Relaxed structures from a DFT study of the gas-phase insertion In(CH3)3 + SiCl2 → In(SiCl2CH3)(CH3)2

They can include metastable forms and fragments. Learned potentials proposed many of the starting structures.

A free molecule (3 C, 2 Cl, 9 H, 1 In and 1 Si atoms, singlet), relaxed in ωB97X-D3(BJ):
16
pbc="F F F"
In -0.17 0.571 -0.718
C -1.867 -0.348 -1.661
H -1.606 -1.365 -1.999
H -2.214 0.229 -2.53
H -2.7 -0.445 -0.947
C 0.76 2.33 -1.518
H 1.77 2.475 -1.107
H 0.821 2.279 -2.616
H 0.154 3.214 -1.259
C 0.415 -2.082 2.031
H 0.859 -2.258 3.023
H -0.671 -2.247 2.096
H 0.841 -2.808 1.321
Si 0.765 -0.346 1.465
Cl 2.826 -0.118 1.482
Cl 0.017 0.92 2.937
